Relaxed crystal structures

Na2HgSnS4 (Pc), relaxed in r2SCAN+rVV10:
{"group": "Pc", "cell": {"a": 6.73, "b": 7.075, "c": 11.227, "beta": 126.75}, "sites": [["Na", "2a", 0, 0.1714, 0], ["Na", "2a", 0.2506, 0.3237, 0.7602], ["Hg", "2a", 0.7352, 0.3071, 0.2502], ["Sn", "2a", 0.4867, 0.1822, 0.5054], ["S", "2a", 0.1218, 0.1971, 0.4968], ["S", "2a", 0.3805, 0.3099, 0.2767], ["S", "2a", 0.6053, 0.1417, 0.0144], ["S", "2a", 0.8146, 0.3384, 0.7282]]}

Li2TlGaS4 (I-4), relaxed in r2SCAN:
{"group": "I-4", "cell": {"a": 5.657, "c": 10.913}, "sites": [["Ga", "2a", 0, 0, 0], ["Li", "2b", 0, 0, 0.5], ["Tl", "2c", 0, 0.5, 0.25], ["Li", "2d", 0, 0.5, 0.75], ["S", "8g", 0.2475, 0.2273, 0.1161]]}

Li2TlAlS4 (I-42m), relaxed in r2SCAN+rVV10:
{"group": "I-42m", "cell": {"a": 5.464, "c": 11.356}, "sites": [["Al", "2a", 0, 0, 0], ["Tl", "2b", 0, 0, 0.5], ["Li", "4d", 0, 0.5, 0.25], ["S", "8i", 0.2265, 0.2265, 0.1255]]}

K2TlInS4 (I-42m), relaxed in r2SCAN:
{"group": "I-42m", "cell": {"a": 7.814, "c": 6.821}, "sites": [["In", "2a", 0, 0, 0], ["Tl", "2b", 0, 0, 0.5], ["K", "4c", 0, 0.5, 0], ["S", "8i", 0.1698, 0.1698, 0.2419]]}

Li2TlAlS4 (Pmn21), relaxed in r2SCAN+rVV10:
{"group": "Pmn2_1", "cell": {"a": 7.706, "b": 6.913, "c": 6.407}, "sites": [["Li", "4b", 0.252, 0.3343, 0], ["Tl", "2a", 0, 0.8485, 0.0028], ["Al", "2a", 0, 0.1683, 0.5005], ["S", "2a", 0, 0.8563, 0.4007], ["S", "2a", 0, 0.1861, 0.852], ["S", "4b", 0.2313, 0.3334, 0.3769]]}
